Relaxed crystal structures

Ni2TaGa (Fm-3m), relaxed in PBE:
{"group": "Fm-3m", "cell": {"a": 5.983}, "sites": [["Ni", "8c", 0.25, 0.25, 0.25], ["Ta", "4a", 0, 0, 0], ["Ga", "4b", 0.5, 0.5, 0.5]]}

Ti2VSi (Fm-3m), relaxed in PBE:
{"group": "Fm-3m", "cell": {"a": 6.168}, "sites": [["Ti", "8c", 0.25, 0.25, 0.25], ["V", "4a", 0, 0, 0], ["Si", "4b", 0.5, 0.5, 0.5]]}

Ti2CoBe (Fm-3m), relaxed in PBE:
{"group": "Fm-3m", "cell": {"a": 5.943}, "sites": [["Ti", "8c", 0.25, 0.25, 0.25], ["Co", "4a", 0, 0, 0], ["Be", "4b", 0.5, 0.5, 0.5]]}

Ti2FeBe (Fm-3m), relaxed in PBE:
{"group": "Fm-3m", "cell": {"a": 5.915}, "sites": [["Ti", "8c", 0.25, 0.25, 0.25], ["Fe", "4a", 0, 0, 0], ["Be", "4b", 0.5, 0.5, 0.5]]}

Ti2MoAl (P4/mmm), relaxed in PBE:
{"group": "P4/mmm", "cell": {"a": 3.259, "c": 6.098}, "sites": [["Mo", "1a", 0, 0, 0], ["Al", "1b", 0, 0, 0.5], ["Ti", "2h", 0.5, 0.5, 0.2349]]}
